Relaxed crystal structures

Sr2Zn2TiN4 (P-3m1), relaxed in r2SCAN:
{"group": "P-3m1", "cell": {"a": 3.292, "c": 13.21}, "sites": [["Sr", "2d", "1/3", "2/3", 0.2156], ["Zn", "2c", 0, 0, 0.3956], ["Ti", "1a", 0, 0, 0], ["N", "2d", "1/3", "2/3", 0.6483], ["N", "2d", "1/3", "2/3", 0.9181]]}

Sr2Zn2TiN4 (C2/m), relaxed in r2SCAN:
{"group": "C2/m", "cell": {"a": 12.255, "b": 7.237, "c": 6.027, "beta": 89.04}, "sites": [["Sr", "2a", 0, 0, 0], ["Sr", "2b", 0, 0.5, 0], ["Sr", "4e", 0.25, 0.25, 0], ["Ti", "4i", 0.6713, 0, 0.5947], ["Zn", "8j", 0.4081, 0.2846, 0.6007], ["N", "4i", 0.6599, 0, 0.288], ["N", "4i", 0.1695, 0, 0.2594], ["N", "8j", 0.4098, 0.2132, 0.2852]]}

Sr2Zn2TiN4 (Pbcn), relaxed in r2SCAN:
{"group": "Pbcn", "cell": {"a": 8.565, "b": 5.298, "c": 11.253}, "sites": [["Sr", "8d", 0.1253, 0.7661, 0.5247], ["Zn", "8d", 0.169, 0.4342, 0.2797], ["Ti", "4c", 0, 0.8829, 0.25], ["N", "8d", 0.135, 0.0947, 0.3497], ["N", "8d", 0.8992, 0.6593, 0.3601]]}

Sr2Zn2TiN4 (Ccce), relaxed in r2SCAN:
{"group": "Ccce", "origin": 2, "cell": {"a": 4.998, "b": 11.269, "c": 8.939}, "sites": [["Sr", "8h", 0.25, 0, 0.1227], ["Zn", "8g", 0, 0.25, 0.5532], ["Ti", "4a", 0, 0.25, 0.25], ["N", "16i", 0.2044, 0.1446, 0.3771]]}

Sr2Zn2TiN4 (Aea2), relaxed in r2SCAN:
{"group": "Aea2", "cell": {"a": 8.806, "b": 11.322, "c": 5.129}, "sites": [["Sr", "8b", 0.1239, 0.2706, 0.85], ["Zn", "8b", 0.1889, 0.0214, 0.5221], ["Ti", "4a", 0, 0, -0.0074], ["N", "8b", 0.1283, 0.1057, 0.2009], ["N", "8b", 0.8785, 0.102, 0.781]]}

Sr2Zn2TiN4 (P21/m), relaxed in r2SCAN:
{"group": "P2_1/m", "cell": {"a": 6.001, "b": 7.65, "c": 5.812, "beta": 89.05}, "sites": [["Sr", "2e", 0.977, 0.25, 0.0594], ["Sr", "2b", 0.5, 0, 0], ["Ti", "2e", 0.3198, 0.25, 0.5876], ["Zn", "4f", 0.8204, 0.0707, 0.5827], ["N", "2e", 0.326, 0.25, 0.2717], ["N", "2e", 0.3693, 0.75, 0.2697], ["N", "4f", 0.8485, 0.5502, 0.283]]}

Sr2Zn2TiN4 (P21), relaxed in r2SCAN:
{"group": "P2_1", "cell": {"a": 5.998, "b": 7.621, "c": 5.822, "beta": 89.07}, "sites": [["Sr", "2a", 0.9766, 0, 0.0581], ["Sr", "2a", 0.506, 0.264, 0.982], ["Ti", "2a", 0.3193, 0.0008, 0.5897], ["Zn", "2a", 0.1712, 0.6616, 0.4295], ["Zn", "2a", 0.8084, 0.798, 0.6024], ["N", "2a", 0.3229, 0.0353, 0.2746], ["N", "2a", 0.3702, 0.5, 0.2688], ["N", "2a", 0.8497, 0.2975, 0.2862], ["N", "2a", 0.8461, 0.6979, 0.2789]]}

Sr2Zn2TiN4 (P21/c), relaxed in r2SCAN:
{"group": "P2_1/a", "cell": {"a": 6.09, "b": 7.237, "c": 12.072, "beta": 88.02}, "sites": [["Sr", "4e", 0.7602, 0.8812, 0.2581], ["Sr", "4e", 0.7936, 0.3713, 0.2259], ["Ti", "4e", 0.0909, 0.844, 0.0438], ["Zn", "4e", 0.0607, 0.8695, 0.5681], ["Zn", "4e", 0.0938, 0.3831, 0.5624], ["N", "4e", 0.0269, 0.9236, 0.8961], ["N", "4e", 0.8886, 0.6674, 0.1071], ["N", "4e", 0.0881, 0.876, 0.3875], ["N", "4e", 0.0931, 0.3721, 0.3844]]}

SrTiN2 (P21/c), relaxed in r2SCAN:
{"group": "P2_1/a", "cell": {"a": 5.834, "b": 7.804, "c": 5.7, "beta": 81.76}, "sites": [["Sr", "4e", 0.6838, 0.8738, 0.5852], ["Ti", "4e", 0.0696, 0.854, 0.107], ["N", "4e", 0.0533, 0.9245, 0.7834], ["N", "4e", 0.8601, 0.6798, 0.2357]]}

Sr2Zn2TiN4 (P-1), relaxed in r2SCAN:
{"group": "P-1", "cell": {"a": 5.955, "b": 7.817, "c": 6.645, "alpha": 103.71, "beta": 115.61, "gamma": 91.59}, "sites": [["Sr", "2i", 0.7551, 0.1235, 0.0405], ["Sr", "2i", 0.737, 0.6305, 0.959], ["Ti", "2i", 0.371, 0.2582, 0.5841], ["Zn", "2i", 0.861, 0.0688, 0.6077], ["Zn", "2i", 0.864, 0.4135, 0.5636], ["N", "2i", 0.2185, 0.1464, 0.2659], ["N", "2i", 0.246, 0.7019, 0.2606], ["N", "2i", 0.7398, 0.5167, 0.3055], ["N", "2i", 0.7336, 0.8996, 0.2778]]}

Sr2Zn2TiN4 (P-1), relaxed in r2SCAN:
{"group": "P-1", "cell": {"a": 6.016, "b": 7.797, "c": 6.872, "alpha": 121.77, "beta": 89.83, "gamma": 91.76}, "sites": [["Sr", "1a", 0, 0, 0], ["Sr", "1c", 0, 0.5, 0], ["Sr", "2i", 0.4931, 0.248, 1.0234], ["Ti", "2i", 0.3306, 0.2776, 0.5777], ["Zn", "2i", 0.8157, 0.0929, 0.6059], ["Zn", "2i", 0.8205, 0.4212, 0.5491], ["N", "2i", 0.3225, 0.0897, 0.2624], ["N", "2i", 0.3628, 0.6509, 0.2748], ["N", "2i", 0.8304, 0.4672, 0.3068], ["N", "2i", 0.8377, 0.8462, 0.2809]]}

Sr2Zn2TiN4 (P21/c), relaxed in r2SCAN:
{"group": "P2_1/c", "cell": {"a": 5.976, "b": 7.636, "c": 13.05, "beta": 116.78}, "sites": [["Sr", "4e", 0.7557, 0.1258, 0.0227], ["Sr", "4e", 0.7397, 0.6414, 0.9824], ["Ti", "4e", 0.3682, 0.1373, 0.2923], ["Zn", "4e", 0.853, 0.3425, 0.3049], ["Zn", "4e", 0.1317, 0.4794, 0.2153], ["N", "4e", 0.2155, 0.0952, 0.1339], ["N", "4e", 0.2502, 0.6359, 0.1312], ["N", "4e", 0.7321, 0.4407, 0.1436], ["N", "4e", 0.7438, 0.8388, 0.146]]}

Sr2Zn2TiN4 (P-1), relaxed in r2SCAN:
{"group": "P-1", "cell": {"a": 5.666, "b": 5.822, "c": 8.741, "alpha": 73.79, "beta": 81.75, "gamma": 74.67}, "sites": [["Sr", "2i", 0.0809, 0.3107, 0.3719], ["Sr", "2i", 0.3162, 0.3156, 0.9352], ["Zn", "2i", 0.1121, 0.8901, 0.1537], ["Zn", "2i", 0.4949, 0.2898, 0.5974], ["Ti", "2i", 0.3414, 0.888, 0.7559], ["N", "2i", 0.1289, 0.2039, 0.6633], ["N", "2i", 0.1863, 0.7582, 0.9597], ["N", "2i", 0.3748, 0.0102, 0.2169], ["N", "2i", 0.4264, 0.6333, 0.642]]}
